Relaxed crystal structures

Ta6Mo5Ni (Immm), relaxed in r2SCAN:
{"group": "Immm", "cell": {"a": 4.514, "b": 6.385, "c": 13.552}, "sites": [["Ta", "4g", 0, 0.2472, 0], ["Ta", "8l", 0, 0.2515, 0.333], ["Mo", "2b", 0, 0.5, 0.5], ["Mo", "4i", 0, 0, 0.1671], ["Mo", "4j", 0.5, 0, 0.3378], ["Ni", "2c", 0.5, 0.5, 0]]}

Ta11Pt4 (P42/mnm), relaxed in r2SCAN:
{"group": "P4_2/mnm", "cell": {"a": 9.954, "c": 5.189}, "sites": [["Ta", "2a", 0, 0, 0], ["Ta", "4f", 0.3977, 0.3977, 0], ["Ta", "8i", 0.1267, 0.4609, 0], ["Ta", "8j", 0.1821, 0.1821, 0.2542], ["Pt", "8i", 0.0685, 0.7375, 0]]}

Ta11Al4 (P42/mnm), relaxed in r2SCAN:
{"group": "P4_2/mnm", "cell": {"a": 10.014, "c": 5.167}, "sites": [["Ta", "2a", 0, 0, 0], ["Ta", "4f", 0.3973, 0.3973, 0], ["Ta", "8i", 0.1284, 0.4698, 0], ["Ta", "8j", 0.1834, 0.1834, 0.2484], ["Al", "8i", 0.0635, 0.7376, 0]]}
